Relaxed structures: Sc3In on amorphous Al2O3

The learned potential PET-MAD made the oxide and the electrode by melting and quenching. DFT then relaxed the atoms toward forces of 0.1 eV/Å.

A periodic stack of oxide and electrode (Al58In12O87Sc36), relaxed in r2SCAN:
193
Lattice="10.5 0 0 0 10.5 0 0 0 26.5896" pbc="T T T"
O 8.667 2.292 0.043
O 0.702 6.375 0.229
O 6.301 6.502 0.232
Al 1.436 2.708 0.362
O 8.932 5.514 0.419
O 8.735 8.085 0.366
Al 8.348 9.923 0.41
O 3.204 2.17 0.654
Al 4.63 1.122 0.92
O 1.746 9.223 0.926
O 0.053 3.648 1.095
Al 5.101 5.471 1.058
O 4.073 9.922 1.13
O 0.627 1.153 1.226
Al 7.315 7.55 1.24
O 3.484 6.076 1.355
O 6.881 9.213 1.451
Al 10.41 5.364 1.592
Al 9.233 2.215 1.776
O 8.531 0.492 1.861
O 5.782 1.214 2.232
Al 2.768 9.445 2.351
O 7.849 3.233 2.51
O 5.806 4.826 2.509
O 1.166 5.979 2.788
O 7.337 6.81 2.84
Al 6.986 10.38 2.779
Al 0.518 0.62 2.899
Al 2.841 6.316 2.946
Al 7.695 4.961 3.053
O 9.417 5.36 3.164
O 2.274 0.331 3.304
Al 6.512 2.376 3.348
O 10.27 2.157 3.375
O 2.926 8.032 3.527
O 10.318 9.734 3.593
O 3.441 5.043 4.012
O 6.108 9.188 4.021
O 7.331 1.021 4.2
Al 5.255 4.813 4.226
Al 0.15 5.982 4.257
Al 6.768 7.543 4.34
O 5.24 3.035 4.405
O 7.181 4.63 4.756
O 5.416 6.504 4.934
Al 0.16 2.832 4.971
Al 2.48 0.618 5.059
O 0.536 7.49 5.117
O 4.246 0.722 5.233
O 0.802 4.563 5.164
Al 10.468 9.239 5.204
Al 2.357 8.015 5.336
O 1.54 1.959 5.5
Al 5.334 9.862 5.483
Al 2.559 4.762 5.568
O 7.901 7.723 5.608
O 1.721 9.629 5.744
Al 8.04 1.058 5.826
O 9.114 2.619 5.826
Al 4.809 2.345 6.035
O 2.886 6.471 6.105
Al 7.785 3.785 6.208
O 4.202 8.659 6.23
O 9.208 10.089 6.174
O 6.746 2.322 6.499
O 3.628 3.716 6.457
Al 4.596 6.926 6.457
O 6.707 10.222 6.598
Al 7.981 8.933 6.831
O 8.072 4.823 7.583
O 5.481 6.45 7.864
Sc 6.073 1.25 8.294
O 7.941 7.98 8.335
Sc 3.409 9.726 8.338
Sc 3.315 2.809 8.385
Al 7.208 6.207 8.357
Sc 9.03 4.068 9.44
In 1.33 5.487 9.671
Sc 4.401 6.102 9.768
Sc 9.597 7.593 9.794
Sc 6.66 8.959 10.065
In 8.242 1.133 10.258
In 5.668 3.418 10.256
Sc 0.798 0.667 10.45
Sc 4.309 0.48 10.821
Sc 1.977 8.302 10.874
In 7.352 5.938 11.038
Sc 2.883 3.348 11.405
Sc 4.565 8.358 12.393
Sc 7.94 3.213 12.456
In 10 8.931 12.452
In 2.693 6.019 12.58
In 0.297 2.745 12.706
Sc 10.08 5.779 12.766
Sc 7.285 0.078 12.975
Sc 5.35 4.913 13.097
Sc 2.346 0.611 13.332
In 4.983 1.998 13.328
Sc 7.241 7.651 13.343
Sc 1.817 8.376 14.474
Sc 2.779 3.761 14.742
Sc 10.009 0.421 14.858
Sc 4.501 6.899 15.047
In 7.699 5.326 15.062
Sc 4.87 9.834 15.216
Sc 7.136 2.392 15.266
Sc 9.388 7.816 15.368
Sc 10.118 3.49 15.521
In 1.109 5.921 15.999
In 4.429 1.92 16.479
Sc 2.06 0.209 16.602
Sc 7.688 10.139 16.636
Sc 5.323 4.677 16.865
Sc 6.479 7.451 17.697
Sc 8.999 5.499 17.828
Sc 3.318 7.209 17.789
In 10.203 1.589 18.041
Sc 2.171 3.734 17.975
Sc 10.335 8.772 18.038
Sc 7.22 2.434 18.356
Sc 5.04 10.205 18.606
O 10.098 6.838 19.14
O 2.389 5.772 19.167
O 5.662 1.448 19.316
O 8.288 4.174 19.328
O 7.494 6.608 19.435
O 3.589 3.507 19.514
Al 6.606 5.001 19.451
Al 8.049 10.491 19.719
O 9.16 9.121 19.766
Al 0.923 6.188 20.033
Al 5.127 2.892 20.101
Al 9.635 3.401 20.226
Al 8.785 7.49 20.194
Al 3.698 5.115 20.295
Al 5.221 7.983 20.389
O 4.537 9.626 20.627
O 0.272 4.736 20.836
O 5.547 4.738 21.117
O 4.001 6.742 21.112
O 7.687 0.549 21.333
O 1.268 7.282 21.359
O 4.588 2.083 21.745
O 9.06 3.039 21.806
O 2.792 4.456 21.832
Al 4.265 0.211 21.895
O 9.05 7.188 21.904
O 6.324 7.556 21.865
Al 1.039 4.529 22.432
Al 5.483 6.057 22.369
Al 2.694 6.765 22.387
O 2.658 0.656 22.522
Al 8.272 1.692 22.467
Al 2.923 2.646 22.561
Al 0.068 7.335 22.887
O 1.226 2.874 22.952
O 3.029 8.421 23.13
Al 7.787 7.396 23.154
O 0.327 9.115 23.323
O 5.271 0.202 23.373
O 1.252 6.026 23.385
Al 5.355 1.974 23.458
O 4.142 6.183 23.533
Al 1.978 9.806 23.47
O 9.5 1.043 23.627
O 7.036 2.131 23.764
O 6.709 6.093 23.827
O 7.762 9.082 23.815
O 3.934 2.828 24.065
Al 0.076 2.375 24.194
Al 9.397 9.855 24.16
O 9.384 7.119 24.345
Al 4.044 7.678 24.384
Al 6.297 9.83 24.55
O 9.967 3.908 24.668
O 5.001 8.841 25.233
O 2.264 10.016 25.204
Al 6.376 5.355 25.388
O 1.033 1.725 25.505
O 7.301 3.946 25.586
Al 7.158 2.091 25.662
O 7.243 0.217 25.752
Al 3.884 3.195 25.837
O 3.029 7.372 25.767
O 9.845 9.998 25.868
O 5.372 1.958 26.071
Al 9.023 3.961 26.095
O 2.321 4.168 26.137
O 4.852 4.678 26.088
Al 9.668 6.894 26.058
Al 0.939 0.073 26.39
Al 3.215 9.069 26.367
Al 2.35 5.903 26.462

A periodic stack of oxide and electrode (Al58In12O87Sc36), relaxed in r2SCAN:
193
Lattice="10.5 0 0 0 10.5 0 0 0 26.5633" pbc="T T T"
O 5.304 0.678 0.153
O 2.516 1.389 0.243
O 6.921 7.288 0.33
O 2.283 9.489 0.301
Al 8.438 0.92 0.599
Al 2.172 7.635 0.68
Al 0.44 9.748 0.7
O 4.081 7.611 0.935
O 0.23 2.929 1.094
O 5.297 3.386 1.097
Al 6.798 4.346 1.236
Al 1.368 4.435 1.259
O 0.52 8.116 1.475
O 2.042 6.16 1.685
Al 2.694 0.394 1.755
O 10.29 5.139 1.958
Al 7.226 7.266 2.136
O 0.957 0.25 2.188
O 8.663 0.693 2.251
Al 9.589 3.545 2.256
O 6.511 5.676 2.333
O 7.858 3.644 2.397
O 2.662 4.011 2.447
Al 4.183 3.179 2.519
Al 0.008 6.798 2.533
Al 4.366 8.053 2.633
O 3.664 1.537 2.929
O 3.573 9.604 2.944
O 8.781 7.277 3.016
O 6.108 8.401 2.967
Al 10.095 0.805 3.236
Al 2.524 5.545 3.421
O 9.998 2.605 3.69
O 3.943 6.668 3.71
O 5.089 3.962 3.871
Al 6.943 4.626 3.9
O 1.06 6.491 3.983
Al 4.061 0.346 4.2
O 5.867 0.405 4.572
O 8.877 5.135 4.599
Al 6.374 9.202 4.599
O 10.082 10.341 4.629
O 7.364 3.15 4.94
O 6.684 6.221 4.853
Al 8.428 6.886 4.853
Al 9.117 3.449 4.989
O 2.476 4.262 4.981
Al 5.011 6.691 5.19
O 7.867 8.671 5.266
Al 4.183 3.95 5.448
O 5.038 8.44 5.53
Al 6.473 1.799 5.621
Al 1.033 6.921 5.666
O 3.389 0.154 5.843
Al 9.438 9.361 5.844
O 9.902 7.557 5.937
O 4.842 2.433 6.085
O 2.467 7.725 6.207
O 10.207 2.981 6.286
Al 1.336 3.808 6.343
O 4.415 5.482 6.312
Al 3.596 9.029 6.712
O 7.692 1.333 6.802
O 1.056 5.546 6.83
O 2.35 2.675 7.245
Al 3.779 1.428 7.258
Al 9.493 1.591 7.342
O 9.834 10.29 7.291
Sc 3.043 6.22 7.784
Sc 10.251 6.5 8.407
Sc 7.121 1.377 8.813
Sc 5.636 8.675 8.897
Sc 1.74 2.345 9.242
Sc 10.043 10.015 9.315
Sc 9.248 3.752 9.575
In 6.281 4.061 9.689
Sc 2.655 8.579 9.874
Sc 4.466 0.693 10.159
In 1.462 5.12 10.367
In 4.575 6.256 10.369
Sc 7.626 6.731 10.454
Sc 7.645 9.896 11.221
In 9.585 1.745 11.543
Sc 3.87 3.485 11.516
Sc 0.083 7.593 11.474
Sc 1.722 0.405 11.685
Sc 5.026 8.663 12.044
Sc 6.83 2.363 12.218
Sc 9.076 4.865 12.484
Sc 1.203 3.326 12.9
Sc 2.74 6.164 12.89
Sc 5.826 5.406 13.14
Sc 4.181 1.028 13.423
Sc 9.993 9.92 13.354
In 7.871 7.674 13.466
Sc 2.406 8.859 13.87
Sc 6.965 10.384 14.449
Sc 0.123 6.863 14.708
Sc 9.129 2.244 14.816
In 1.464 1.044 15.12
Sc 3.421 3.656 15.095
Sc 5.057 7.944 15.163
In 8.19 5.246 15.344
Sc 6.261 2.879 15.36
Sc 9.528 9.704 16.117
In 2.681 6.399 16.199
In 4.372 0.36 16.289
In 0.706 4.122 16.288
In 5.495 5.475 16.703
Sc 1.676 9.121 17.101
Sc 7.426 7.669 17.432
Sc 7.391 0.954 17.466
In 10.164 6.727 17.665
Sc 4.91 2.947 18.123
Sc 8.475 4.054 18.061
Sc 0.385 1.746 18.212
Al 3.582 10.324 18.839
O 1.868 9.886 19.12
O 7.449 8.188 19.392
O 7.202 0.435 19.56
O 4.218 1.356 19.651
O 9.748 3.297 19.707
O 1.625 2.17 19.849
O 9.757 0.56 19.877
Al 8.502 1.929 19.892
Al 8.451 9.567 19.948
O 4.519 3.816 19.966
O 4.685 9.464 20.043
Al 7.386 6.582 20.224
Al 0.603 9.985 20.337
Al 5.626 0.449 20.368
Al 3.215 2.667 20.522
O 5.484 6.648 20.537
O 9.982 8.644 20.628
Al 0.61 3.401 20.852
Al 5.395 4.939 20.933
O 7.157 4.779 20.951
Al 4.524 8.026 21.048
O 2.194 4.221 21.114
O 8.216 2.192 21.689
O 2.921 7.927 21.661
O 8.04 9.739 21.739
O 7.945 7.106 21.887
O 5.888 1.038 21.953
O 1.162 10.223 22.037
Al 8.219 3.948 22.092
O 9.871 4.551 22.21
Al 9.215 8.342 22.244
O 3.687 2.482 22.346
O 0.666 2.5 22.451
Al 3.123 4.157 22.571
O 4.758 4.913 22.649
O 5.368 8.465 22.621
Al 7.668 0.724 22.66
Al 1.745 8.633 22.669
Al 0.484 0.945 23.167
Al 6.895 7.722 23.171
O 0.241 7.835 23.164
Al 4.996 1.665 23.383
Al 0.344 3.912 23.522
O 9.331 0.478 23.644
O 7.447 3.97 23.737
O 1.981 4.708 23.782
Al 4.285 9.168 23.83
O 8.241 8.516 24.02
O 6.644 0.726 24.174
Al 5.713 4.765 24.197
O 2.58 9.025 24.18
O 4.101 0.394 24.26
O 6.575 6.422 24.362
O 1.386 1.153 24.65
O 5.19 3.035 24.711
Al 0.239 7.37 24.909
O 10.039 3.241 24.958
Al 9.071 9.84 24.998
Al 8.315 3.504 25.241
O 9.523 6.207 25.243
O 5.301 8.711 25.223
Al 2.645 5.295 25.343
Al 2.658 0.164 25.398
O 4.419 5.698 25.397
Al 7.883 6.44 25.606
Al 6.198 10.234 25.589
O 1.793 6.829 25.653
O 10.397 8.907 25.671
Al 0.891 2.184 26.165
O 1.96 3.993 26.238
O 7.484 4.788 26.235
Al 5.201 7.197 26.162
Al 5.649 2.292 26.291
O 7.811 10.015 26.256
O 10.068 0.702 26.445
O 7.553 2.301 26.362

A periodic stack of oxide and electrode (Al58In12O87Sc36), relaxed in r2SCAN:
193
Lattice="10.5 0 0 0 10.5 0 0 0 26.9249" pbc="T T T"
O 8.611 8.402 0.015
O 6.376 0.148 0.225
O 0.931 0.828 0.256
O 8.57 2.001 0.437
O 6.011 7.495 0.36
Al 6.731 5.925 0.54
Al 6.929 8.959 0.564
Al 9.689 7.173 0.745
Al 10.115 1.573 1.141
Al 3.689 6.076 1.239
Al 2.436 1.444 1.262
O 5.25 5.065 1.312
O 8.256 6.26 1.54
Al 2.215 8.743 1.464
Al 7.414 0.992 1.657
O 0.708 7.66 1.714
O 3.431 2.786 1.965
O 6.356 2.298 2.184
Al 5.083 3.447 2.249
O 3.479 7.662 2.217
O 7.279 9.648 2.18
O 2.534 10.36 2.226
O 2.459 5.215 2.299
O 0.925 2.163 2.356
O 9.182 0.909 2.519
Al 1.265 6.372 2.931
O 10.25 5.447 3.121
Al 8.507 5.876 3.214
Al 2.65 3.602 3.401
Al 10.412 1.375 3.665
Al 7.233 8.987 3.779
O 4.45 4.123 3.871
Al 2.563 0.217 3.974
O 8.321 7.484 3.964
Al 3.83 7.839 4.074
O 5.731 8.149 4.199
O 2.998 1.884 4.337
O 1.943 7.237 4.328
O 8.129 4.539 4.359
O 0.861 0.148 4.56
Al 10.226 4.464 4.642
O 10.061 2.651 4.78
O 1.563 4.263 4.768
O 3.539 9.507 4.752
O 7.601 10.215 4.928
O 5.849 2.101 5.415
O 4.346 6.631 5.417
Al 7.087 3.555 5.492
Al 4.533 4.909 5.46
Al 8.905 7.245 5.613
Al 4.09 2.137 5.7
O 10.096 5.928 5.697
Al 5.82 7.608 5.934
O 10.175 8.359 5.948
Al 1.157 7.225 5.968
Al 7.048 0.879 6.058
Al 0.502 9.861 6.174
O 8.078 2.392 6.399
O 3.534 3.725 6.402
O 6.023 4.641 6.369
Al 9.826 2.223 6.491
Al 1.795 4.261 6.642
O 7.443 7.213 6.576
O 1.937 8.888 6.654
Al 3.572 9.618 6.666
O 3.653 0.895 6.853
O 5.146 8.861 6.941
O 10.039 0.565 6.982
O 1.887 5.996 7.043
O 0.289 3.459 7.265
O 6.953 0.184 7.65
Sc 5.468 4.434 8.54
Sc 8.098 6.815 8.587
Al 5.857 9.553 8.619
Sc 8.7 0.087 8.683
Sc 3.833 1.327 8.907
Sc 2.259 6.272 9.034
Sc 9.964 3.549 9.376
In 0.312 8.643 9.683
In 5.192 7.004 9.886
In 2.414 3.642 10.091
Sc 3.269 9.252 10.122
In 6.263 2.489 10.501
Sc 1.089 0.976 10.893
In 10.079 6.038 10.928
Sc 7.956 8.394 10.961
Sc 7.243 5.29 11.219
Sc 8.646 1.125 11.591
Sc 5.753 10.228 11.632
Sc 4.497 4.75 11.911
Sc 2.179 7.094 11.976
Sc 3.737 1.873 12.305
In 10.421 9.296 12.574
Sc 1.45 3.994 12.886
In 5.221 7.549 12.898
In 9.028 3.89 13.013
Sc 2.875 9.639 13.279
Sc 6.613 2.299 13.613
Sc 10.147 6.612 14.008
Sc 7.779 8.867 13.969
Sc 10.054 1.496 14.337
Sc 6.903 5.579 14.664
Sc 4.275 3.985 14.976
Sc 2.962 6.939 14.967
Sc 2.573 1.256 15.342
Sc 5.266 10.288 15.392
Sc 0.456 9.268 15.479
Sc 1.603 3.978 16.179
Sc 9.225 4.359 16.166
In 8.247 10.398 16.372
In 6.973 2.483 16.562
In 5.428 7.403 16.6
In 0.806 6.792 16.934
Sc 8.393 7.484 16.875
Sc 0.199 1.583 17.511
Sc 2.874 9.376 17.458
Sc 4.241 2.266 17.649
Sc 3.478 5.604 18.03
Sc 6.581 4.941 18.202
Sc 10.421 4.891 18.862
O 9.548 1.128 19.119
Al 8.637 10.015 19.239
Al 8.155 2.267 19.341
O 2.586 9.425 19.612
O 10.286 9.261 19.79
O 7.299 0.618 19.926
O 4.658 1.409 20.001
O 6.866 6.022 20.003
O 3.247 6.431 19.986
O 7.083 3.465 20.216
O 5.25 8.816 20.213
O 1.416 1.56 20.338
Al 5.294 3.277 20.328
O 9.484 3.483 20.337
Al 1.135 10.231 20.293
O 9.61 6.104 20.428
Al 3.545 8.163 20.402
O 8.079 8.529 20.474
Al 5.769 0.059 20.58
O 3.415 3.558 20.641
Al 6.574 7.647 20.581
Al 8.143 4.887 20.656
Al 9.722 7.864 20.679
Al 3.107 1.845 20.758
Al 0.447 2.924 21.137
Al 2.796 5.129 21.121
O 1.078 4.67 21.399
O 1.105 9.975 22.038
O 3.222 8.003 22.139
O 5.431 2.973 22.222
O 0.213 7.492 22.183
O 5.625 0.054 22.349
Al 10.275 5.733 22.27
O 6.173 7.412 22.337
O 3.164 1.261 22.403
O 8.38 5.336 22.402
O 3.729 5.412 22.607
O 0.486 2.334 22.782
Al 1.612 8.432 23.001
Al 4.515 6.987 23.078
Al 1.647 0.736 23.181
Al 4.774 1.522 23.178
Al 4.843 4.209 23.368
Al 7.244 6.341 23.368
Al 5.726 9.56 23.909
O 0.126 5.131 23.954
O 5.795 5.548 23.961
O 2.174 9.722 24.225
O 4.032 2.95 24.272
Al 0.386 3.252 24.351
O 1.934 7.169 24.38
O 4.573 8.182 24.436
O 8.493 6.862 24.53
O 7.269 9.251 24.545
O 4.975 0.489 24.651
O 1.46 1.554 24.818
Al 8.742 8.621 25.133
O 10.221 9.504 25.09
O 9.316 3.456 25.167
Al 9.212 5.343 25.269
Al 2.816 2.581 25.441
Al 3.072 8.074 25.43
O 1.737 3.994 25.472
Al 1.502 5.808 25.483
Al 1.171 10.262 25.692
O 6.295 2.613 25.84
Al 5.351 1.229 26.201
Al 7.871 3.127 26.18
O 7.714 4.937 26.334
O 10.418 6.116 26.404
O 2.96 6.463 26.553
O 3.567 1.577 26.697
O 2.325 9.113 26.677

A periodic stack of oxide and electrode (Al58In12O87Sc36), relaxed in r2SCAN:
193
Lattice="10.5 0 0 0 10.5 0 0 0 26.0786" pbc="T T T"
O 8.224 0.004 0.179
Al 7.644 6.582 0.238
O 4.958 10.162 0.468
Al 4.771 5.356 0.616
O 4.755 2.086 0.796
O 2.926 5.309 0.763
Al 1.674 6.99 0.83
Al 0.768 1.664 0.908
Al 6.388 2.821 0.949
O 7.065 8.315 1.01
O 0.426 5.677 1.074
O 3.402 8.114 1.057
Al 5.283 8.465 1.215
O 1.624 3.145 1.38
O 0.858 8.53 1.48
Al 2.316 9.512 1.5
O 2.138 0.748 1.629
O 5.985 4.408 1.589
Al 8.3 0.465 1.847
Al 5.245 0.622 2.022
O 9.91 1.271 2.023
O 6.865 1.466 2.048
O 7.984 6.288 2.008
O 5.011 6.659 2.134
Al 1.649 4.839 2.277
Al 2.727 2.193 2.744
O 2.028 6.6 2.785
Al 8.048 8.047 2.797
O 5.241 9.384 2.763
Al 3.546 7.485 2.941
Al 6.44 5.648 3.082
O 3.015 3.93 3.175
Al 9.304 5.604 3.18
O 8.043 9.855 3.192
O 4.253 1.395 3.265
O 2.533 9.054 3.281
O 9.668 7.376 3.414
Al 0.788 8.19 3.474
O 0.314 4.664 3.589
Al 10.495 0.995 3.67
O 7.901 4.725 3.906
O 6.819 7.422 3.921
O 1.471 1.866 4.012
O 0.201 9.823 4.237
Al 5.702 8.678 4.368
O 5.446 4.791 4.452
O 9.209 1.351 4.745
Al 3.823 4.186 4.698
O 4.156 7.826 4.669
Al 7.565 0.65 4.802
O 6.471 2.107 4.855
Al 4.76 1.263 5.027
Al 2.796 9.099 5.141
Al 6.913 3.856 5.212
O 5.893 10.249 5.17
Al 0.907 4.617 5.294
O 1.522 7.801 5.254
O 3.183 0.282 5.447
O 3.702 2.662 5.601
O 2.615 5.157 5.568
Al 2.071 1.681 5.723
Al 9.909 10.237 5.859
O 10.262 5.71 6.049
O 8.176 10.245 6.252
O 1.147 3.187 6.436
Sc 3.539 6.79 6.59
O 0.692 0.756 6.679
Al 0.588 7.209 6.743
O 10.22 8.811 6.911
Sc 8.858 5.019 7.422
Sc 6.529 10.091 7.387
Al 0.302 2.149 7.889
Sc 2.503 4.123 7.934
O 9.259 3.088 7.984
Sc 5.603 4.656 8.005
Al 6.218 7.349 8.09
In 3.927 9.161 8.22
Sc 8.88 8.238 8.427
Sc 1.106 9.628 8.463
Sc 7.326 2.444 8.628
Sc 4.427 1.481 9.38
Sc 0.681 6.38 9.597
Sc 3.807 6.431 9.691
In 8.993 0.37 9.982
Sc 9.599 3.431 10.216
Sc 7.66 5.933 10.374
Sc 6.537 9.133 10.502
Sc 1.27 1.23 10.699
Sc 5.372 3.909 11.042
Sc 2.221 4.046 11.139
Sc 3.275 9.336 11.052
Sc 10.328 8.702 11.422
Sc 6.977 1.589 11.878
In 3.815 1.598 12.402
In 10.05 5.524 12.359
Sc 2.206 6.818 12.502
Sc 5.237 6.766 12.466
In 7.838 7.649 13.094
Sc 0.2 2.716 13.492
Sc 7.431 4.506 13.472
Sc 5.345 9.624 13.628
Sc 1.899 10.123 13.797
Sc 4.069 4.392 14.04
Sc 8.527 10.433 14.15
In 10.489 7.998 14.319
Sc 5.647 1.811 14.949
In 3.565 7.581 14.938
In 1.325 5.172 15.05
In 2.648 2.054 15.307
In 8.574 2.538 15.55
Sc 6.335 7.394 15.768
In 6.181 4.463 16.248
Sc 9.122 5.607 16.305
Sc 0.31 0.334 16.536
In 8.898 8.534 16.647
Sc 3.622 10.044 16.811
Sc 1.419 7.594 16.902
Sc 7.276 0.358 17.213
O 9.051 5.591 18.479
O 0.236 0.351 18.683
O 3.133 0.028 18.796
Sc 6.865 5.575 18.87
Al 9.784 7.275 18.852
Al 1.515 9.612 18.946
O 7.841 1.053 19.154
O 1.134 7.605 19.178
O 7.631 3.702 19.497
Al 9.544 1.134 19.652
Al 9.302 4.326 19.704
Al 3.684 1.295 19.824
O 5.072 2.414 19.803
O 10.229 2.788 19.864
Al 6.813 2.241 19.983
O 6.056 7.121 20.018
O 0.665 5.195 20.174
O 8.908 7.751 20.244
O 2.71 2.719 20.266
Al 1.96 6.577 20.498
Al 1.213 3.527 20.555
O 3.343 5.32 20.633
O 3.45 7.741 20.745
Al 4.244 3.775 20.753
O 5.801 4.828 20.922
O 1.578 9.811 20.881
Al 7.353 7.945 20.953
Al 4.731 6.455 21.109
O 8.879 4.957 21.324
O 4.069 0.395 21.368
O 9.441 0.456 21.355
Al 3.209 9.312 21.452
O 6.87 9.463 21.532
O 6.725 1.651 21.753
Al 7.261 5.152 21.964
Al 7.796 0.239 22.135
Al 10.429 5.429 22.147
Al 0.472 10.475 22.101
O 0.9 3.887 22.237
O 1.117 6.833 22.165
O 7.214 6.861 22.397
Al 5.041 1.461 22.464
O 4.454 3.165 22.491
O 1.116 1.364 23.039
O 4.861 6.176 23.021
O 3.131 8.722 23.156
O 6.848 4.39 23.53
Al 0.492 2.97 23.646
Al 5.007 4.475 23.624
Al 1.486 7.89 23.577
O 0.649 9.476 23.57
O 9.691 5.303 23.735
O 7.993 0.07 23.884
O 9.265 2.657 23.922
O 4.69 0.699 24.028
Al 6.326 7.069 23.967
Al 4.193 9.474 24.357
O 5.752 8.708 24.478
Al 1.415 0.438 24.552
Al 8.294 4.044 24.56
O 7.972 7.611 24.847
Al 8.684 1.301 25.028
O 1.044 4.057 24.972
O 1.22 6.988 25.088
O 4.285 4.188 25.19
Al 7.455 9.271 25.193
O 2.504 1.992 25.277
Al 10.47 5.514 25.369
O 2.751 10.032 25.372
O 0.038 1.075 25.513
O 5.947 6.253 25.632
Al 3.964 1.063 25.685
O 7.56 2.663 25.691
Al 2.58 3.751 25.815
O 8.68 5.163 25.881

A periodic stack of oxide and electrode (Al58In12O87Sc36), relaxed in r2SCAN:
193
Lattice="10.5 0 0 0 10.5 0 0 0 25.7615" pbc="T T T"
O 9.957 10.284 0.003
Al 9.832 3.537 0.435
O 6.78 6.151 0.588
O 1.713 6.305 0.696
Al 0.04 6.574 0.823
O 8.935 2.07 1.065
O 1.114 3.398 1.179
O 6.343 3.576 1.203
O 4.283 1.795 1.292
Al 7.128 1.942 1.319
O 3.858 4.744 1.255
O 9.723 5.096 1.445
O 6.505 0.299 1.528
O 2.205 9.714 1.51
Al 9.729 0.547 1.626
Al 4.755 10.48 1.638
Al 7.097 9.142 1.748
Al 4.739 3.356 1.96
O 0.017 7.916 2.016
O 5.312 8.723 2.018
Al 2.604 5.733 2.052
O 0.626 1.217 2.4
Al 6.758 6.129 2.396
O 8.735 9.834 2.492
Al 1.583 8.479 2.581
O 7.61 7.647 2.671
Al 1.12 3.013 2.934
O 2.876 7.341 2.87
Al 2.167 0.479 2.992
O 7.321 2.123 3.129
O 3.929 0.057 3.245
O 7.645 4.828 3.229
Al 9.382 4.896 3.196
O 5.252 6.187 3.338
Al 4.542 7.803 3.313
Al 9.198 8.124 3.255
O 1.889 4.848 3.425
O 2.418 2.111 3.73
O 5.09 3.547 3.652
O 10.159 3.471 3.92
O 9.717 6.421 3.893
O 1.334 9.636 3.939
Al 6.85 3.543 4.22
Al 7.763 1.043 4.451
Al 4.652 4.888 4.788
Al 4.705 10.392 4.846
O 9.496 0.805 4.888
O 4.684 8.603 4.9
O 6.371 0.227 4.982
O 9.543 8.562 4.982
Al 2.125 5.313 5.205
Al 0.099 9.954 5.237
O 3.635 6.279 5.442
Al 2.677 2.245 5.486
Al 9.834 2.542 5.549
O 7.852 2.613 5.452
O 3.206 3.918 5.548
O 6.207 4.705 5.553
Al 9.792 6.885 5.591
O 3.432 0.645 5.9
O 0.913 6.289 6.044
O 1.04 2.1 6.095
Al 4.406 7.612 6.333
O 8.573 6.006 6.438
O 0.869 9.733 6.805
Al 6.951 5.441 7.002
O 5.769 6.941 7.267
O 3.314 8.584 7.355
Al 2.531 10.35 7.364
Sc 7.736 2.38 7.551
Sc 1.666 7.117 7.919
Sc 9.627 5.054 8.002
Sc 0.386 2.231 8.132
Sc 10.366 9.644 8.705
In 4.915 2.461 8.838
Sc 6.904 7.923 8.863
In 2.102 4.351 9.139
Sc 4.697 5.684 9.156
Sc 3.786 8.859 9.473
Sc 7.419 4.508 9.751
Sc 2.456 1.276 10.304
Sc 8.859 1.525 10.551
Sc 9.39 6.937 10.621
Sc 5.611 0.398 10.986
Sc 2.007 7.044 11.059
Sc 0.234 4.172 11.378
Sc 5.598 7.023 11.625
Sc 5.479 3.284 11.672
In 7.85 9.276 11.704
Sc 0.305 9.594 11.94
In 3.234 4.814 12.443
In 3.328 9.467 12.373
In 8.007 4.639 12.508
In 0.527 1.75 13.013
Sc 7.675 1.711 13.514
Sc 3.517 1.779 13.663
Sc 0.194 6.841 13.651
Sc 7.624 7.154 13.847
Sc 3.688 7.174 14.29
Sc 5.659 9.755 14.31
Sc 1.596 4.149 14.743
Sc 5.707 4.426 14.704
In 9.071 9.599 14.731
Sc 1.542 9.738 14.994
In 9.033 4.633 15.203
Sc 10.02 1.778 15.795
In 5.371 1.786 16.189
In 5.848 7.234 16.305
In 1.571 6.944 16.461
Sc 8.974 7.337 16.693
Sc 2.433 1.879 16.888
Sc 3.816 9.356 16.974
Sc 7.336 10.201 17.167
Sc 3.848 4.637 17.278
Sc 0.469 4.249 17.612
Sc 7.504 3.589 17.668
Sc 0.199 10.033 18.219
O 2.543 3.332 18.413
Al 3.038 6.945 18.655
Al 8.73 5.823 18.957
O 3.762 8.627 19.132
O 8.059 2.359 19.218
O 7.123 5.011 19.159
O 4.216 5.641 19.177
O 6.482 10.273 19.179
Al 8.467 8.439 19.38
O 0.194 3.47 19.638
O 10.208 8.692 19.79
Al 5.343 9.126 19.793
O 0.443 0.872 19.906
Al 5.803 5.861 19.895
Al 1.92 3.175 20.024
Al 6.974 1.251 20.066
O 2.043 7.12 20.131
Al 9.555 2.016 20.204
O 5.88 7.568 20.342
O 9.852 5.878 20.415
Al 0.377 7.319 20.611
O 5.598 1.846 20.877
O 8.454 0.692 20.97
Al 3.157 8.307 20.977
O 2.617 1.872 21.09
Al 1.424 0.564 21.315
O 1.776 4.481 21.313
Al 10.443 4.459 21.306
O 7.943 8.472 21.274
O 4.515 9.562 21.337
O 1.87 9.366 21.525
O 6.219 5.65 21.677
Al 4.222 2.095 21.834
O 9.803 2.873 21.788
Al 6.679 7.382 22.065
O 4.286 3.874 22.198
Al 8.349 9.938 22.167
Al 3.036 5.203 22.28
O 3.425 7.013 22.256
O 0.264 7.425 22.424
Al 5.965 4.295 22.713
O 0.703 0.406 22.926
O 7.267 3.161 22.867
Al 5.234 9.965 22.899
O 6.885 0.057 22.973
O 9.79 5 22.951
Al 0.802 9.057 22.985
O 4.431 1.066 23.314
Al 9.12 3.358 23.415
Al 9.446 6.632 23.448
O 5.667 8.298 23.371
O 9.415 9.264 23.438
O 7.659 6.869 23.588
Al 7.185 1.61 23.731
O 8.893 1.549 23.916
O 2.742 5.463 24.019
Al 3.197 7.232 24.049
O 2.113 8.698 24.305
Al 10.499 1.045 24.437
O 5.647 4.66 24.425
O 0.258 2.934 24.661
Al 6.317 7.392 24.932
O 3.481 3.117 24.967
O 8.509 4.064 25.077
O 9.829 7.268 25.124
Al 9.035 8.901 25.126
O 1.717 0.992 25.234
Al 4.529 1.596 25.155
O 6.311 1.805 25.204
Al 4.015 4.954 25.192
O 4.514 6.875 25.164
Al 1.855 2.735 25.48
Al 6.937 4.554 25.63
Al 2.493 9.956 25.562
O 4.217 10.31 25.602
O 7.404 8.686 25.751
